Relaxed point defects in VTi2ScO6 (R3)

Each is one defect in a periodic cell, named by the atoms that it adds and removes. Nearby atoms may have rearranged, and its site needn't be the most stable one. Unless it was free, the lattice is the bulk crystal's, which may come from another functional.

One O vacancy (O47Sc8Ti16V8), relaxed in r2SCAN:
79
Lattice="5.0755 -8.8557 0.1086 -10.2086 -0.0332 0.0585 5.0907 -20.5398 -9.1637" pbc="T T T"
V 5.057 -26.446 -8.862
V -2.576 -22.041 -8.879
V 2.523 -22.033 -8.914
V -0.043 -26.485 -8.829
O -1.597 -23.565 -7.873
O 3.5 -23.556 -7.901
O 5.836 -22.103 -7.873
O 3.335 -20.4 -7.891
O -4.137 -19.168 -7.927
O 0.936 -19.123 -7.944
O 3.282 -26.559 -7.775
O 8.375 -26.531 -7.824
O 0.78 -24.873 -7.806
O 5.875 -24.82 -7.841
O 0.742 -22.171 -7.842
O -1.733 -20.415 -7.821
Ti -2.487 -16.133 -7.056
Ti 2.612 -16.109 -7.082
Ti 0.064 -20.569 -7.035
Ti 5.135 -20.543 -7.034
Ti 2.473 -19.125 -6.555
Ti -0.101 -23.588 -6.481
Ti 5.006 -23.57 -6.501
Ti -2.638 -19.18 -6.511
O 4.256 -19.289 -5.657
O 1.792 -17.562 -5.678
O -3.392 -14.89 -5.685
O 1.714 -14.855 -5.715
O -5.803 -13.19 -5.674
O -0.756 -13.146 -5.736
O 1.483 -20.521 -5.579
O 6.597 -20.539 -5.598
O -3.251 -17.619 -5.605
O -1.011 -16.101 -5.613
O 4.093 -16.094 -5.649
Sc -2.595 -13.225 -4.768
Sc 2.556 -13.207 -4.796
Sc 5.095 -17.651 -4.733
Sc -0.009 -17.643 -4.688
V -5.183 -11.717 -4.36
V 2.52 -16.179 -4.278
V -0.032 -11.762 -4.33
V -2.583 -16.192 -4.238
O -1.578 -8.849 -3.375
O 3.333 -14.555 -3.259
O -4.165 -13.279 -3.295
O 0.955 -13.284 -3.319
O -1.82 -11.847 -3.269
O 3.285 -11.84 -3.286
O -4.321 -10.144 -3.292
O 0.791 -10.131 -3.31
O -6.684 -8.864 -3.34
O 0.727 -16.287 -3.21
O 5.834 -16.261 -3.234
O -1.777 -14.559 -3.235
Ti -5.045 -5.857 -2.473
Ti 0.069 -5.832 -2.513
Ti -2.501 -10.285 -2.42
Ti 2.603 -10.272 -2.45
Ti -0.081 -8.877 -1.976
Ti -2.654 -13.317 -1.903
Ti 2.453 -13.313 -1.927
Ti -5.184 -8.899 -1.946
O 1.696 -9.026 -1.071
O -5.855 -7.33 -1.066
O -0.739 -7.31 -1.088
O 1.537 -5.811 -1.066
O -5.944 -4.623 -1.102
O -0.841 -4.596 -1.133
O -8.381 -2.891 -1.116
O -3.277 -2.886 -1.148
O -1.021 -10.261 -0.977
O 4.078 -10.242 -1.006
O -3.401 -9.037 -1.045
O -3.561 -5.844 -1.035
Sc 2.531 -7.377 -0.151
Sc -5.103 -2.986 -0.18
Sc 0 -2.956 -0.207
Sc -2.561 -7.397 -0.111
